Relaxed structures from a DFT study of Pd on Pt's site in free-standing monolayer 1T-PtS2

They can include metastable forms and reference structures, such as a clean host or a free molecule. Learned potentials proposed many of the starting structures, and made any amorphous part.

A slab (PdPt24S50, charge +2), relaxed in r2SCAN+rVV10:
75
Lattice="17.6178 0 0 -8.8089 15.2574 0 0 0 18" pbc="T T F"
S 1.741 1.015 7.522
S 15.875 1.015 7.526
S 7.038 4.042 7.504
S 10.579 4.041 7.504
S -0.001 4.105 7.498
S 3.521 4.074 7.503
S 14.096 4.074 7.504
S 8.808 7.107 7.481
S 12.337 7.15 7.528
S -1.764 7.158 7.548
S 1.764 7.158 7.548
S 5.28 7.151 7.529
S 5.241 0.976 7.6
S 8.809 0.968 7.566
S 12.376 0.975 7.602
S -3.536 10.201 7.604
S 0 10.194 7.595
S 3.536 10.202 7.607
S 7.018 10.247 7.601
S 10.6 10.246 7.598
S -1.798 13.21 7.599
S 1.799 13.21 7.601
S 8.809 13.173 7.621
S -5.384 13.21 7.668
S 5.384 13.211 7.673
Pt -1.754 3.077 8.748
Pt 1.753 3.077 8.746
Pt 7.045 6.089 8.743
Pt 10.572 6.089 8.743
Pd 0.001 0.048 8.795
Pt 3.49 0.026 8.776
Pt 7.024 0.003 8.816
Pt 10.593 0.003 8.818
Pt 14.126 0.027 8.78
Pt 5.279 3.041 8.761
Pt 8.808 3.038 8.761
Pt 12.338 3.041 8.762
Pt -3.525 6.111 8.767
Pt -0.001 6.127 8.775
Pt 3.524 6.111 8.768
Pt 8.809 9.117 8.764
Pt -1.766 9.17 8.825
Pt 1.766 9.17 8.826
Pt 5.292 9.158 8.827
Pt 12.326 9.157 8.825
Pt 0 12.218 8.836
Pt -3.561 12.211 8.865
Pt 3.562 12.211 8.869
Pt 7.12 12.182 8.973
Pt 10.5 12.181 8.97
S 3.483 2.048 10.025
S 14.133 2.048 10.028
S 0 2.085 10.008
S 7.045 2.055 10.037
S 10.572 2.055 10.038
S -1.763 5.089 10.003
S 1.762 5.088 10.003
S 5.289 5.067 9.988
S 8.809 5.07 9.981
S 12.327 5.068 9.989
S -3.535 8.12 10.046
S 3.534 8.12 10.047
S 7.068 8.091 10.01
S 10.55 8.091 10.009
S 0 8.137 10.053
S 8.811 11.009 10.141
S -5.296 11.163 10.147
S -1.769 11.208 10.08
S 1.769 11.207 10.082
S -3.598 14.272 10.082
S -0.001 14.274 10.055
S 3.597 14.272 10.086
S 5.298 11.164 10.15
S -7.75 13.986 10.517
S 7.759 13.988 10.519

A slab (PdPt24S50, charge +2), relaxed in r2SCAN+rVV10:
75
Lattice="17.6178 0 0 -8.8089 15.2574 0 0 0 18" pbc="T T F"
S 1.755 1.014 7.729
S 15.86 1.026 7.75
S -0.011 4.074 7.739
S 1.758 7.127 7.75
S 8.807 7.123 7.749
S 0.007 10.176 7.75
S -5.289 13.213 7.745
S 8.817 13.219 7.749
S 5.283 1.01 7.764
S 8.81 1.025 7.751
S 12.345 1.015 7.767
S 3.516 4.072 7.771
S 7.053 4.071 7.75
S 10.57 4.066 7.75
S 14.093 4.067 7.761
S -1.759 7.127 7.754
S 5.289 7.118 7.752
S 12.328 7.118 7.776
S -3.518 10.175 7.758
S 3.522 10.173 7.76
S 7.048 10.183 7.767
S 10.567 10.175 7.76
S -1.758 13.221 7.756
S 1.761 13.223 7.763
S 5.297 13.229 7.773
Pt 10.565 0.008 9.007
Pt 14.117 0.007 9.016
Pt 1.745 3.04 8.983
Pt -1.764 3.053 8.998
Pt 5.285 3.052 8.989
Pt 8.812 3.056 9.002
Pt 12.329 3.053 9.001
Pt -3.521 6.103 9
Pt -0.001 6.107 8.999
Pt 3.518 6.113 8.994
Pt 7.053 6.104 9.002
Pt 10.558 6.096 9
Pt 5.287 9.146 9.006
Pt -5.287 9.157 9.002
Pt -1.75 9.161 9.003
Pt 1.756 9.153 9.001
Pt 8.805 9.154 9.002
Pt -7.048 12.204 9.001
Pt -3.521 12.208 9.002
Pt -0.005 12.202 9.001
Pt 3.525 12.207 9.014
Pt 7.065 12.218 9.013
Pt -5.306 15.249 8.988
Pt -1.755 15.254 8.996
Pd 8.808 15.255 8.998
S -0.009 2.033 10.246
S 3.511 2.028 10.226
S 7.047 2.037 10.243
S -1.758 5.082 10.24
S 1.756 5.075 10.233
S 5.284 5.087 10.242
S 12.328 5.085 10.246
S -3.518 8.141 10.231
S 7.048 8.132 10.247
S 10.564 8.134 10.243
S -5.287 11.194 10.244
S 5.294 11.186 10.237
S -7.051 14.231 10.25
S -3.534 14.246 10.231
S 3.527 14.25 10.229
S 10.566 2.039 10.251
S 14.097 2.044 10.257
S 8.801 5.08 10.253
S 0.001 8.136 10.252
S 3.518 8.141 10.25
S -1.763 11.191 10.252
S 1.757 11.185 10.251
S 8.819 11.186 10.259
S 0 14.236 10.252
S 7.054 14.242 10.271

A slab (PdPt24S50), relaxed in r2SCAN+rVV10:
75
Lattice="17.6178 0 0 -8.8089 15.2574 0 0 0 18" pbc="T T F"
S 1.763 1.018 7.754
S 5.283 1.017 7.756
S 8.808 1.017 7.755
S 12.335 1.017 7.754
S 15.856 1.019 7.752
S 0 4.067 7.756
S 3.522 4.066 7.756
S 7.047 4.068 7.756
S 10.571 4.069 7.755
S 14.096 4.066 7.755
S -1.762 7.119 7.753
S 1.762 7.119 7.754
S 5.285 7.119 7.755
S 8.809 7.121 7.755
S 12.333 7.12 7.755
S -3.524 10.172 7.753
S 0 10.172 7.753
S 3.524 10.172 7.752
S 7.049 10.173 7.752
S 10.57 10.175 7.755
S -5.286 13.224 7.754
S -1.763 13.224 7.754
S 1.762 13.224 7.752
S 5.286 13.225 7.751
S 8.81 13.224 7.751
Pd 0 0.001 9.001
Pt 3.52 0 9
Pt 7.046 0 9
Pt 10.572 0 8.998
Pt 14.098 0 8.998
Pt -1.76 3.049 9
Pt 1.76 3.049 9.001
Pt 5.285 3.051 9.001
Pt 8.809 3.051 9
Pt 12.333 3.051 8.999
Pt -3.523 6.102 8.999
Pt 0 6.102 8.998
Pt 3.523 6.102 9
Pt 7.047 6.103 9
Pt 10.571 6.103 9
Pt -5.286 9.156 8.999
Pt -1.762 9.154 8.998
Pt 1.762 9.155 8.997
Pt 5.286 9.156 8.997
Pt 8.809 9.156 8.999
Pt -7.049 12.21 8.999
Pt -3.524 12.207 8.999
Pt 0 12.206 8.997
Pt 3.525 12.207 8.996
Pt 7.049 12.209 8.996
S 0 2.036 10.249
S 3.523 2.034 10.246
S 7.047 2.034 10.245
S 10.572 2.034 10.244
S 14.095 2.033 10.244
S -1.761 5.084 10.244
S 1.761 5.084 10.245
S 5.285 5.086 10.245
S 8.809 5.086 10.245
S 12.333 5.085 10.244
S -3.524 8.137 10.243
S 0 8.137 10.242
S 3.524 8.138 10.242
S 7.047 8.138 10.243
S 10.571 8.138 10.244
S -5.287 11.191 10.243
S -1.762 11.189 10.243
S 1.763 11.19 10.241
S 5.288 11.191 10.24
S 8.808 11.191 10.243
S -7.046 14.24 10.248
S -3.526 14.24 10.245
S 0.001 14.24 10.243
S 3.526 14.24 10.242
S 7.046 14.239 10.246

A slab (PdPt24S50, charge +1, net moment 1 μB), relaxed in r2SCAN+rVV10:
75
Lattice="17.6178 0 0 -8.8089 15.2574 0 0 0 18" pbc="T T F"
S 1.763 1.013 7.736
S -0.009 4.068 7.749
S -5.286 13.216 7.744
S 8.819 13.218 7.748
S 5.285 1.011 7.756
S 8.81 1.021 7.758
S 12.344 1.016 7.763
S 15.857 1.024 7.754
S 3.515 4.07 7.767
S 7.049 4.069 7.755
S 10.572 4.066 7.756
S 14.095 4.065 7.76
S -1.76 7.121 7.756
S 1.759 7.123 7.752
S 5.287 7.119 7.753
S 8.808 7.121 7.755
S 12.33 7.118 7.768
S -3.52 10.174 7.757
S 0.005 10.173 7.754
S 3.524 10.175 7.758
S 7.046 10.182 7.765
S 10.571 10.171 7.752
S -1.759 13.22 7.757
S 1.764 13.224 7.76
S 5.294 13.231 7.766
Pt 10.568 0.007 9.006
Pt 14.108 0.005 9.016
Pt 1.75 3.037 8.988
Pt -1.764 3.054 9.006
Pt 5.282 3.051 8.993
Pt 8.81 3.053 9.002
Pt 12.332 3.052 9.005
Pt 0 6.103 9.001
Pt 3.521 6.109 8.997
Pt 7.048 6.103 9.001
Pt 10.566 6.099 9.001
Pt 14.092 6.102 9.003
Pt -5.284 9.156 9
Pt -1.757 9.158 9.002
Pt 1.761 9.154 9.001
Pt 5.285 9.15 9.003
Pt 8.806 9.157 9
Pt -7.044 12.203 8.996
Pt -3.524 12.208 8.998
Pt -0.001 12.204 9.002
Pt 3.527 12.208 9.01
Pt 7.061 12.219 9.006
Pd -8.808 15.256 8.999
Pt -5.296 15.251 8.989
Pt -1.758 15.253 8.998
S -0.009 2.035 10.25
S 3.515 2.026 10.234
S 7.043 2.036 10.244
S -1.762 5.086 10.244
S 1.759 5.074 10.24
S 5.283 5.085 10.243
S 8.804 5.084 10.249
S 12.329 5.085 10.249
S -3.522 8.139 10.237
S 0.002 8.137 10.246
S 3.52 8.139 10.249
S 7.047 8.135 10.245
S 10.566 8.139 10.243
S -5.288 11.193 10.245
S -1.764 11.191 10.248
S 1.761 11.187 10.247
S 5.295 11.189 10.243
S 8.817 11.19 10.249
S -7.047 14.232 10.247
S -3.533 14.245 10.238
S 0 14.239 10.247
S 3.524 14.247 10.238
S 10.568 2.039 10.252
S 14.095 2.041 10.259
S 7.048 14.243 10.264

A slab (PdPt24S50), relaxed in HSE06:
75
Lattice="17.6268 0 0 -8.8134 15.2653 0 0 0 18" pbc="T T F"
S 1.762 1.017 7.775
S 5.285 1.017 7.777
S 8.813 1.017 7.778
S 12.342 1.017 7.777
S 15.866 1.017 7.774
S 0 4.069 7.776
S 3.524 4.068 7.777
S 7.05 4.07 7.778
S 10.577 4.07 7.778
S 14.103 4.068 7.777
S -1.763 7.123 7.776
S 1.763 7.123 7.776
S 5.288 7.124 7.778
S 8.814 7.124 7.778
S 12.339 7.124 7.778
S -3.526 10.178 7.776
S 0 10.177 7.776
S 3.526 10.177 7.776
S 7.052 10.179 7.776
S 10.575 10.18 7.777
S -5.289 13.231 7.776
S -1.763 13.23 7.777
S 1.763 13.23 7.776
S 5.289 13.231 7.774
S 8.814 13.232 7.773
Pd 0 0 8.999
Pt 3.522 0 9.001
Pt 7.049 0 9.002
Pt 10.578 0 9.001
Pt 14.105 0 9
Pt -1.761 3.05 9
Pt 1.761 3.05 9
Pt 5.287 3.052 9.002
Pt 8.814 3.053 9.002
Pt 12.34 3.052 9.002
Pt -3.525 6.105 9.001
Pt 0 6.105 9
Pt 3.525 6.105 9.001
Pt 7.051 6.106 9.002
Pt 10.576 6.106 9.002
Pt -5.289 9.161 9.001
Pt -1.763 9.159 9
Pt 1.763 9.159 9
Pt 5.289 9.161 9.001
Pt 8.814 9.161 9.001
Pt -7.053 12.216 9
Pt -3.526 12.213 9
Pt 0 12.213 9
Pt 3.527 12.213 9
Pt 7.053 12.216 8.999
S 0 2.034 10.226
S 3.524 2.035 10.226
S 7.05 2.035 10.226
S 10.577 2.035 10.226
S 14.103 2.034 10.225
S -1.762 5.086 10.225
S 1.761 5.086 10.225
S 5.287 5.088 10.226
S 8.813 5.089 10.227
S 12.34 5.088 10.226
S -3.526 8.141 10.224
S 0 8.141 10.224
S 3.526 8.142 10.224
S 7.051 8.143 10.226
S 10.576 8.143 10.226
S -5.29 11.197 10.225
S -1.763 11.195 10.224
S 1.764 11.195 10.224
S 5.291 11.198 10.223
S 8.813 11.197 10.225
S -7.052 14.249 10.226
S -3.528 14.248 10.225
S 0 14.248 10.225
S 3.529 14.248 10.224
S 7.052 14.248 10.225

A slab (PdPt24S50, charge -1, net moment 1 μB), relaxed in r2SCAN+rVV10:
75
Lattice="17.6178 0 0 -8.8089 15.2574 0 0 0 18" pbc="T T F"
S 8.807 1.028 7.749
S 12.316 1.026 7.738
S 15.727 1.092 7.651
S 0.002 4.062 7.747
S 14.079 4.079 7.738
S -1.766 7.119 7.75
S 1.767 7.116 7.747
S 12.322 7.116 7.749
S 0.003 10.17 7.746
S 3.53 10.17 7.747
S 1.761 13.228 7.75
S 5.292 13.225 7.748
S 1.783 0.996 7.777
S 5.286 1.021 7.76
S 3.528 4.062 7.761
S 7.043 4.072 7.765
S 10.558 4.076 7.753
S 5.288 7.119 7.759
S 8.804 7.123 7.766
S -3.524 10.17 7.762
S 7.055 10.171 7.761
S 10.568 10.169 7.761
S -5.279 13.219 7.782
S -1.76 13.225 7.762
S 8.838 13.216 7.777
Pd 0 0 8.999
Pt 7.052 -0.002 9.006
Pt 10.566 0.001 8.996
Pt 14.088 0.01 8.976
Pt 1.756 3.041 9
Pt 5.282 3.048 9.012
Pt 8.805 3.053 9.005
Pt 12.326 3.055 8.988
Pt 15.845 3.052 8.976
Pt -3.527 6.106 8.996
Pt 0 6.098 8.989
Pt 3.522 6.099 9.001
Pt 7.044 6.105 9.011
Pt 10.567 6.106 9.005
Pt -5.281 9.151 9.006
Pt -1.758 9.152 8.997
Pt 1.765 9.153 8.991
Pt 5.288 9.158 9.001
Pt 8.81 9.159 9.012
Pt -7.035 12.205 9.025
Pt -3.517 12.202 9.014
Pt 0.005 12.204 8.997
Pt 3.528 12.209 8.99
Pt 7.053 12.216 9
Pt -5.279 15.248 9.025
S -0.028 2.04 10.223
S 10.57 2.032 10.241
S 14.089 2.038 10.219
S -1.758 5.088 10.241
S 1.755 5.086 10.24
S 12.334 5.088 10.241
S 0.006 8.134 10.236
S 3.521 8.139 10.242
S -1.749 11.181 10.249
S 1.767 11.186 10.236
S 5.282 11.195 10.241
S 3.524 14.236 10.241
S 7.028 14.262 10.223
S 3.517 2.032 10.253
S 7.048 2.029 10.252
S 5.279 5.087 10.255
S 8.807 5.087 10.256
S -3.513 8.141 10.253
S 7.043 8.142 10.255
S 10.576 8.139 10.253
S -5.269 11.179 10.264
S 8.808 11.196 10.254
S -6.918 14.166 10.349
S -3.507 14.232 10.264
S 0.002 14.229 10.253

A slab (PdPt24S50, charge -2), relaxed in r2SCAN+rVV10:
75
Lattice="17.6178 0 0 -8.8089 15.2574 0 0 0 18" pbc="T T F"
S 15.573 1.181 7.52
S 8.807 1.042 7.737
S 12.3 1.036 7.707
S 0.005 4.055 7.733
S 10.54 4.086 7.744
S 14.062 4.088 7.708
S -1.771 7.12 7.743
S 1.772 7.111 7.738
S 12.31 7.11 7.737
S 0.006 10.168 7.739
S 3.536 10.167 7.737
S 1.757 13.231 7.743
S 5.299 13.226 7.731
S 1.791 0.965 7.814
S 5.283 1.019 7.775
S 3.532 4.055 7.769
S 7.034 4.073 7.776
S 5.29 7.117 7.762
S 8.798 7.129 7.775
S -3.524 10.169 7.778
S 7.062 10.171 7.766
S 10.568 10.173 7.773
S -5.269 13.215 7.822
S -1.759 13.225 7.779
S 8.867 13.225 7.812
Pt 14.078 0.022 8.935
Pt 15.829 3.055 8.936
Pd 0 0 8.997
Pt 10.557 0.003 8.988
Pt 1.75 3.029 9.001
Pt 5.278 3.043 9.028
Pt 8.799 3.056 9.007
Pt 12.317 3.061 8.963
Pt -0.002 6.092 8.976
Pt 3.52 6.095 9.001
Pt 7.041 6.107 9.02
Pt 10.562 6.11 9.006
Pt 14.085 6.114 8.988
Pt -5.275 9.145 9.016
Pt -1.752 9.148 8.998
Pt 1.769 9.15 8.983
Pt 5.29 9.161 9
Pt 8.812 9.166 9.025
Pt -3.507 12.197 9.041
Pt 0.011 12.201 8.998
Pt 3.533 12.213 8.975
Pt 7.06 12.227 8.998
Pt -1.747 15.254 9.017
Pt -7.02 12.203 9.064
Pt -5.268 15.235 9.067
S -0.058 2.03 10.184
S 10.57 2.032 10.227
S 14.08 2.042 10.18
S -1.757 5.084 10.229
S 1.748 5.085 10.234
S 12.334 5.088 10.227
S 0.013 8.127 10.228
S 3.521 8.139 10.239
S 1.777 11.182 10.228
S 5.279 11.201 10.232
S 3.529 14.237 10.228
S 7.021 14.292 10.183
S 3.509 2.032 10.27
S 7.052 2.026 10.262
S 5.274 5.09 10.265
S 8.804 5.089 10.265
S -3.501 8.148 10.268
S 7.038 8.146 10.264
S 10.58 8.139 10.26
S -5.254 11.171 10.295
S -1.731 11.171 10.261
S 8.804 11.203 10.267
S -3.492 14.222 10.297
S 0.003 14.215 10.269
S -6.766 14.078 10.48

A slab (PdPt24S50, charge -2, net moment 2 μB), relaxed in r2SCAN+rVV10:
75
Lattice="17.6178 0 0 -8.8089 15.2574 0 0 0 18" pbc="T T F"
S 5.285 1.027 7.746
S 8.809 1.035 7.738
S 12.332 1.026 7.748
S 1.83 1.058 7.72
S 15.787 1.057 7.724
S 3.531 4.065 7.747
S 14.086 4.064 7.749
S 5.3 7.112 7.738
S 12.317 7.112 7.739
S -0.001 10.172 7.742
S 7.054 10.167 7.748
S 10.562 10.167 7.748
S 8.807 13.145 7.722
S -0.002 4.065 7.761
S 7.049 4.07 7.757
S 10.569 4.07 7.757
S -1.769 7.119 7.754
S 1.768 7.119 7.754
S 8.808 7.119 7.758
S -3.529 10.167 7.754
S 3.527 10.167 7.755
S -5.289 13.225 7.759
S -1.76 13.23 7.753
S 1.76 13.23 7.754
S 5.288 13.226 7.762
Pd -0.001 0.001 9.001
Pt 3.521 0.001 8.998
Pt 7.054 0.001 8.998
Pt 10.562 0 8.999
Pt 14.096 0 9.002
Pt -1.761 3.05 9.001
Pt 1.76 3.05 8.999
Pt 5.283 3.051 9
Pt 8.808 3.052 9.002
Pt 12.334 3.051 9.002
Pt -3.528 6.111 9
Pt 0 6.101 8.997
Pt 3.527 6.111 8.999
Pt 7.047 6.103 9.003
Pt 10.57 6.103 9.003
Pt -5.282 9.148 8.999
Pt 5.28 9.148 9
Pt -1.762 9.155 8.995
Pt 1.761 9.155 8.996
Pt 8.808 9.157 9.002
Pt -7.049 12.208 8.999
Pt -3.526 12.208 8.996
Pt -0.001 12.206 8.995
Pt 3.525 12.207 8.998
Pt 7.047 12.208 9.001
S 3.52 2.033 10.237
S 7.048 2.029 10.243
S 10.568 2.029 10.244
S 14.097 2.033 10.24
S 5.28 5.091 10.244
S 12.336 5.091 10.245
S -0.001 8.14 10.241
S 7.04 8.139 10.245
S 10.577 8.14 10.245
S -1.761 11.188 10.241
S 1.759 11.188 10.241
S 8.809 11.193 10.239
S -3.524 14.232 10.25
S 0 2.115 10.279
S -1.754 5.091 10.252
S 1.753 5.092 10.251
S 8.808 5.086 10.256
S -3.509 8.147 10.26
S 3.508 8.146 10.26
S -5.278 11.194 10.251
S 5.276 11.193 10.252
S -6.978 14.201 10.276
S -0.001 14.224 10.259
S 3.522 14.231 10.252
S 6.977 14.2 10.28

A slab (PdPt24S50), relaxed in HSE06:
75
Lattice="17.6268 0 0 -8.8134 15.2653 0 0 0 18" pbc="T T F"
S 1.763 1.017 7.775
S 5.285 1.017 7.78
S 8.813 1.018 7.778
S 12.34 1.018 7.774
S 15.866 1.017 7.772
S 0.001 4.07 7.774
S 3.525 4.069 7.778
S 7.05 4.071 7.779
S 10.576 4.071 7.778
S 14.102 4.07 7.774
S -1.763 7.124 7.775
S 1.763 7.123 7.775
S 5.288 7.124 7.779
S 8.813 7.125 7.78
S 12.339 7.125 7.778
S -3.526 10.178 7.778
S 0 10.177 7.776
S 3.526 10.177 7.776
S 7.053 10.178 7.778
S 10.575 10.179 7.78
S -5.289 13.23 7.779
S -1.764 13.23 7.778
S 1.763 13.23 7.775
S 5.289 13.229 7.774
S 8.815 13.23 7.776
Pd 0 0 9
Pt 3.522 0 9.004
Pt 7.049 0 9.003
Pt 10.578 0 9
Pt 14.105 0 8.997
Pt -1.761 3.05 8.997
Pt 1.761 3.05 9
Pt 5.287 3.053 9.004
Pt 8.813 3.053 9.003
Pt 12.34 3.053 9
Pt -3.525 6.105 9
Pt 0 6.105 8.999
Pt 3.525 6.105 9.001
Pt 7.051 6.106 9.004
Pt 10.576 6.106 9.003
Pt -5.289 9.16 9.003
Pt -1.763 9.159 9
Pt 1.763 9.159 9
Pt 5.289 9.16 9.002
Pt 8.813 9.16 9.004
Pt -7.052 12.215 9.004
Pt -3.526 12.213 9.003
Pt 0 12.212 9
Pt 3.526 12.213 8.999
Pt 7.052 12.215 9.001
S -0.001 2.035 10.224
S 3.524 2.036 10.228
S 7.051 2.035 10.228
S 10.578 2.035 10.225
S 14.103 2.035 10.222
S -1.761 5.085 10.222
S 1.761 5.086 10.224
S 5.287 5.088 10.227
S 8.814 5.088 10.227
S 12.34 5.087 10.225
S -3.525 8.141 10.225
S 0 8.141 10.224
S 3.525 8.142 10.225
S 7.05 8.142 10.228
S 10.576 8.142 10.228
S -5.289 11.196 10.228
S -1.762 11.194 10.226
S 1.764 11.195 10.224
S 5.289 11.197 10.224
S 8.812 11.196 10.228
S -7.053 14.249 10.228
S -3.527 14.248 10.228
S 0.001 14.248 10.225
S 3.529 14.248 10.223
S 7.051 14.249 10.225

A slab (PdPt24S50, charge -1, net moment 1 μB), relaxed in HSE06:
75
Lattice="17.6268 0 0 -8.8134 15.2653 0 0 0 18" pbc="T T F"
S 15.716 1.103 7.655
S 1.788 0.992 7.806
S 5.293 1.025 7.783
S 8.81 1.029 7.772
S 12.312 1.029 7.755
S 0.002 4.064 7.764
S 3.532 4.064 7.783
S 7.046 4.075 7.79
S 10.558 4.081 7.775
S 14.078 4.088 7.755
S -1.768 7.122 7.765
S 1.769 7.118 7.763
S 5.293 7.121 7.781
S 8.808 7.126 7.79
S 12.327 7.121 7.772
S -3.527 10.175 7.779
S 0.003 10.175 7.76
S 3.534 10.174 7.763
S 7.06 10.175 7.783
S 10.572 10.169 7.783
S -5.28 13.225 7.81
S -1.762 13.232 7.779
S 1.762 13.236 7.765
S 5.295 13.232 7.764
S 8.849 13.221 7.806
Pd 0 0 9
Pt 10.572 0.002 8.994
Pt 14.089 0.012 8.967
Pt 1.756 3.042 9
Pt 5.284 3.05 9.016
Pt 8.808 3.055 9.008
Pt 12.329 3.059 8.985
Pt 15.847 3.058 8.967
Pt 0 6.101 8.984
Pt 3.523 6.102 9
Pt 7.047 6.108 9.015
Pt 10.572 6.109 9.008
Pt 14.098 6.109 8.994
Pt -5.284 9.156 9.006
Pt -1.758 9.156 8.992
Pt 1.766 9.157 8.985
Pt 5.29 9.163 9
Pt 8.814 9.164 9.016
Pt -7.034 12.208 9.033
Pt -3.516 12.207 9.015
Pt 0.005 12.21 8.992
Pt 3.529 12.215 8.984
Pt 7.057 12.224 9
Pt -5.275 15.253 9.033
Pt -1.758 15.263 9.006
S -0.035 2.044 10.194
S 3.518 2.034 10.236
S 7.052 2.029 10.236
S 10.575 2.033 10.221
S 14.094 2.04 10.19
S -1.759 5.096 10.217
S 1.754 5.091 10.217
S 5.28 5.091 10.238
S 8.811 5.09 10.24
S 12.34 5.09 10.221
S -3.513 8.144 10.228
S 0.006 8.139 10.21
S 3.521 8.144 10.219
S 7.044 8.147 10.238
S 10.582 8.144 10.236
S -5.265 11.177 10.246
S -1.745 11.184 10.225
S 1.768 11.191 10.21
S 5.282 11.201 10.217
S 8.811 11.201 10.236
S -3.499 14.236 10.246
S 0.004 14.236 10.228
S 3.521 14.241 10.217
S 7.026 14.274 10.194
S -6.903 14.162 10.345

A slab (PdPt24S50, charge -1, net moment 1 μB), relaxed in HSE06:
75
Lattice="17.6268 0 0 -8.8134 15.2653 0 0 0 18" pbc="T T F"
S 15.716 1.103 7.652
S 1.788 0.991 7.806
S 5.292 1.024 7.784
S 8.809 1.029 7.772
S 12.312 1.028 7.753
S 0.003 4.064 7.762
S 3.532 4.064 7.782
S 7.045 4.075 7.79
S 10.558 4.081 7.774
S 14.078 4.089 7.752
S -1.768 7.122 7.763
S 1.77 7.119 7.762
S 5.293 7.122 7.781
S 8.807 7.127 7.791
S 12.326 7.122 7.772
S -3.527 10.176 7.78
S 0.003 10.176 7.76
S 3.534 10.174 7.763
S 7.06 10.175 7.784
S 10.573 10.17 7.785
S -5.281 13.225 7.812
S -1.762 13.232 7.78
S 1.762 13.236 7.764
S 5.296 13.231 7.764
S 8.849 13.219 7.807
Pd 0 0 9
Pt 10.572 0.002 8.993
Pt 14.089 0.013 8.966
Pt 1.756 3.042 8.998
Pt 5.284 3.05 9.016
Pt 8.808 3.056 9.008
Pt 12.329 3.059 8.983
Pt 15.847 3.058 8.964
Pt 0 6.101 8.983
Pt 3.523 6.102 9
Pt 7.047 6.108 9.015
Pt 10.571 6.109 9.008
Pt 14.098 6.109 8.993
Pt -5.284 9.156 9.007
Pt -1.758 9.156 8.992
Pt 1.767 9.157 8.985
Pt 5.291 9.163 9.001
Pt 8.814 9.164 9.017
Pt -7.033 12.207 9.036
Pt -3.516 12.207 9.017
Pt 0.005 12.21 8.992
Pt 3.53 12.215 8.984
Pt 7.058 12.224 9.002
Pt -5.275 15.253 9.034
Pt -1.758 15.264 9.007
S -0.036 2.047 10.193
S 3.518 2.035 10.236
S 7.052 2.03 10.236
S 10.576 2.034 10.22
S 14.094 2.04 10.188
S -1.759 5.095 10.215
S 1.753 5.09 10.216
S 5.28 5.091 10.238
S 8.811 5.09 10.24
S 12.341 5.09 10.22
S -3.513 8.143 10.228
S 0.006 8.138 10.209
S 3.521 8.144 10.219
S 7.044 8.147 10.238
S 10.582 8.143 10.237
S -5.264 11.176 10.248
S -1.744 11.184 10.226
S 1.768 11.191 10.21
S 5.281 11.201 10.218
S 8.811 11.201 10.238
S -3.498 14.237 10.247
S 0.004 14.236 10.228
S 3.521 14.241 10.216
S 7.026 14.275 10.194
S -6.903 14.162 10.348

A slab (PdPt24S50, charge -2), relaxed in HSE06:
75
Lattice="17.6268 0 0 -8.8134 15.2653 0 0 0 18" pbc="T T F"
S 15.488 1.235 7.464
S 12.277 1.039 7.712
S 0.009 4.056 7.738
S 14.052 4.113 7.712
S -1.775 7.124 7.75
S 1.778 7.113 7.747
S 0.005 10.174 7.748
S 3.542 10.169 7.747
S 1.756 13.241 7.75
S 5.305 13.229 7.738
S 5.289 1.026 7.805
S 8.804 1.043 7.762
S 3.539 4.054 7.796
S 7.034 4.078 7.806
S 10.531 4.097 7.761
S 5.297 7.119 7.788
S 8.799 7.135 7.806
S 12.313 7.119 7.762
S -3.528 10.178 7.798
S 7.072 10.173 7.795
S 10.569 10.172 7.805
S -1.765 13.231 7.798
S 1.805 0.949 7.864
S -5.267 13.218 7.874
S 8.895 13.228 7.863
Pt 14.067 0.031 8.902
Pt 12.315 3.067 8.947
Pt 15.82 3.068 8.902
Pd 0 0 8.999
Pt 10.564 0.005 8.981
Pt 1.747 3.026 9
Pt 5.279 3.047 9.04
Pt 8.801 3.059 9.011
Pt -0.001 6.095 8.961
Pt 3.521 6.098 9.001
Pt 7.042 6.111 9.032
Pt 10.565 6.114 9.011
Pt 14.091 6.114 8.981
Pt -5.278 9.151 9.02
Pt -1.751 9.151 8.99
Pt 1.771 9.154 8.97
Pt 5.293 9.167 9
Pt 8.814 9.171 9.04
Pt 0.013 12.206 8.99
Pt 3.535 12.219 8.96
Pt 7.066 12.239 9
Pt -1.75 15.261 9.02
Pt -7.006 12.198 9.098
Pt -3.501 12.198 9.054
Pt -5.253 15.234 9.098
S -0.081 2.036 10.136
S 14.081 2.047 10.127
S 7.009 14.317 10.136
S 10.578 2.034 10.203
S -1.756 5.093 10.196
S 1.742 5.092 10.205
S 12.341 5.087 10.203
S -3.499 8.147 10.239
S 0.015 8.131 10.195
S 3.517 8.147 10.214
S -1.718 11.169 10.24
S 1.779 11.188 10.195
S 5.275 11.211 10.205
S 0.009 14.222 10.239
S 3.525 14.239 10.196
S 3.508 2.036 10.263
S 7.057 2.025 10.251
S 5.271 5.096 10.255
S 8.808 5.091 10.253
S 10.588 8.141 10.251
S 7.036 8.152 10.254
S -5.239 11.152 10.288
S 8.804 11.209 10.262
S -3.463 14.226 10.289
S -6.674 14.03 10.536
